Relaxed structures: I41md NbAs(001) on Fd-3m TiW(100) [bcc (100)]

8 cells of NbAs(001) on 5 of TiW(100), with [110] along [01-3]; the film is strained by +2.6% and +2.6% in the plane and −2.2% along its normal. The learned potential PET-MAD placed the film on the substrate, for up to three pairs of terminations. DFT then relaxed up to 6 Å on each side of the interface, with the rest of the substrate held and the rest of the film rigid, and the same atoms of each slab alone.

The interface (32 As, 32 Nb, 40 Ti and 40 W atoms), relaxed in r2SCAN+rVV10:
144
Lattice="4.4839 8.9677 0 -8.9677 4.4839 0 0 0 35.84" pbc="T T F"
Ti -6.72 4.485 6.708
Ti -2.236 4.485 6.708
Ti -6.72 8.969 6.708
Ti -2.236 8.969 6.708
Ti 2.248 8.969 6.708
W -0.001 2.241 6.957
W -4.485 6.725 6.957
W -0.001 6.725 6.957
W -4.485 11.209 6.957
W -0.001 11.209 6.957
W 0 -0.001 8.307
Ti -2.242 2.241 8.287
W -4.483 4.483 8.307
W 0 4.483 8.307
Ti -6.726 6.724 8.287
Ti -2.242 6.724 8.287
Ti 2.242 6.724 8.287
W -4.484 8.966 8.307
W 0 8.966 8.307
Ti -2.242 11.208 8.287
Ti -0.003 2.242 9.877
W -6.726 4.483 9.916
W -2.242 4.483 9.916
W 2.242 4.483 9.916
Ti -4.487 6.726 9.877
Ti -0.003 6.726 9.877
W -2.242 8.967 9.916
W 2.242 8.967 9.916
Ti -4.487 11.21 9.877
Ti -0.003 11.21 9.877
Ti 0 0 11.485
W -2.242 2.242 11.485
Ti -4.484 4.484 11.485
Ti 0 4.484 11.485
W -6.726 6.726 11.485
W -2.242 6.726 11.485
W 2.242 6.726 11.485
Ti -4.484 8.968 11.485
Ti 0 8.968 11.485
W -2.242 11.21 11.485
W -0.013 6.723 13.034
W -4.474 11.214 13.034
W 0 2.243 13.058
W -4.486 2.25 13.051
Ti -6.725 4.478 13.071
Ti -2.245 4.495 13.072
W -4.484 6.722 13.053
Ti -6.714 8.947 13.052
Ti -2.244 8.97 13.08
Ti 2.229 8.99 13.051
W -0.015 0.028 14.649
W -4.486 4.489 14.637
Ti 2.239 6.724 14.594
Ti -2.241 2.303 14.662
W 0.011 4.462 14.652
Ti -6.725 6.674 14.669
Ti -2.286 6.754 14.677
W -4.457 8.969 14.669
W -0.035 8.973 14.663
Ti -2.206 11.191 14.674
W -6.678 8.852 16.137
W 2.188 9.087 16.123
W -6.778 4.417 16.228
W -2.199 4.564 16.226
Ti -0.119 6.658 16.176
Ti -4.378 11.293 16.175
Ti -0.002 2.246 16.349
Ti -4.57 6.798 16.314
W -2.247 8.974 16.309
Ti 0.082 11.142 16.291
W 2.232 6.731 17.276
Ti -4.492 4.451 17.601
W -2.175 2.481 17.822
W -6.804 6.503 17.832
W -2.485 6.747 17.827
W -2.012 11.207 17.826
Ti 0.451 4.532 17.946
Ti 0.039 8.491 17.935
Ti 4.001 8.946 17.947
Ti -4.523 9.473 17.932
Nb -0.009 2.267 19.654
Nb -2.25 8.995 19.662
Nb -1.128 5.63 19.785
Nb 2.235 6.753 19.798
Nb -5.598 7.85 19.761
Nb 1.087 10.153 19.763
Nb -3.375 12.364 19.777
Nb -4.488 4.517 19.931
As -2.221 3.375 20.592
As 1.133 4.508 20.601
As -6.762 5.651 20.588
As -3.351 6.785 20.59
As -0.026 7.879 20.602
As 3.328 9.001 20.601
As -4.473 10.115 20.603
As -1.157 11.214 20.589
Nb -6.171 3.957 22.549
Nb -1.686 1.717 22.561
Nb -2.816 5.076 22.551
Nb 0.54 6.193 22.555
Nb -7.3 7.312 22.56
Nb -3.926 8.439 22.553
Nb -0.577 9.56 22.551
Nb -5.044 11.804 22.554
As -3.932 2.83 23.476
As -0.573 3.952 23.48
As -8.414 5.077 23.479
As -5.056 6.202 23.477
As -1.692 7.319 23.48
As 1.675 8.438 23.477
As -6.179 9.559 23.477
As -2.811 10.681 23.479
Nb -2.252 3.395 25.416
Nb 1.111 4.516 25.416
Nb -6.736 5.637 25.416
Nb -3.373 6.758 25.416
Nb -0.01 7.878 25.416
Nb 3.353 8.999 25.416
Nb -4.494 10.12 25.416
Nb -1.131 11.241 25.416
As -0.012 2.273 26.352
As -4.496 4.516 26.352
As -1.133 5.636 26.352
As 2.23 6.757 26.352
As -5.617 7.878 26.352
As -2.254 8.999 26.352
As 1.109 10.12 26.352
As -3.375 12.362 26.352
Nb -3.934 2.838 28.331
Nb -0.571 3.959 28.331
Nb -8.418 5.08 28.331
Nb -5.055 6.201 28.331
Nb -1.692 7.322 28.331
Nb 1.671 8.443 28.331
Nb -6.176 9.564 28.331
Nb -2.813 10.685 28.331
As -1.692 1.713 29.228
As -6.176 3.955 29.228
As -2.813 5.076 29.228
As 0.55 6.197 29.228
As -7.297 7.318 29.228
As -3.934 8.439 29.228
As -0.571 9.56 29.228
As -5.055 11.802 29.228

The strained slab of I41md NbAs(001) alone (32 As and 32 Nb atoms), relaxed in r2SCAN+rVV10:
64
Lattice="4.4839 8.9677 0 -8.9677 4.4839 0 0 0 24" pbc="T T F"
As -3.288 6.97 6.395
As 3.437 9.211 6.395
Nb 0.033 2.402 7.466
Nb -2.209 9.128 7.467
Nb -5.198 7.998 7.844
Nb 1.528 10.241 7.844
Nb -4.159 4.922 7.903
Nb 2.566 7.164 7.902
As 1.369 4.65 8.209
As -6.527 5.806 8.239
As 0.199 8.048 8.239
As -0.873 11.376 8.209
As -1.956 3.651 8.323
As -4.198 10.377 8.323
Nb -8.819 4.644 8.705
Nb -2.093 6.886 8.705
Nb -7.311 7.329 10.245
Nb -0.586 9.571 10.245
Nb -1.682 1.738 10.269
Nb -6.143 4.034 10.256
Nb 0.583 6.276 10.256
Nb -3.924 8.464 10.269
Nb -2.889 5.009 10.438
Nb -5.131 11.735 10.438
As -0.541 3.99 11.232
As -2.783 10.715 11.232
As -3.964 2.796 11.266
As -8.425 5.077 11.285
As -5.078 6.243 11.257
As -1.699 7.319 11.285
As 1.648 8.485 11.257
As -6.206 9.522 11.266
Nb -2.259 3.4 13.211
Nb 1.104 4.521 13.211
Nb -6.742 5.642 13.211
Nb -3.38 6.763 13.211
Nb -0.017 7.884 13.211
Nb 3.346 9.005 13.211
Nb -4.501 10.126 13.211
Nb -1.138 11.247 13.211
As -0.019 2.279 14.147
As -4.503 4.521 14.147
As -1.14 5.642 14.147
As 2.223 6.763 14.147
As -5.623 7.884 14.147
As -2.261 9.005 14.147
As 1.102 10.126 14.147
As -3.382 12.368 14.147
Nb -3.941 2.843 16.126
Nb -0.578 3.964 16.126
Nb -8.425 5.085 16.126
Nb -5.062 6.206 16.126
Nb -1.699 7.327 16.126
Nb 1.664 8.448 16.126
Nb -6.183 9.569 16.126
Nb -2.82 10.69 16.126
As -1.699 1.719 17.023
As -6.183 3.961 17.023
As -2.82 5.082 17.023
As 0.543 6.202 17.023
As -7.304 7.323 17.023
As -3.941 8.444 17.023
As -0.578 9.565 17.023
As -5.062 11.807 17.023
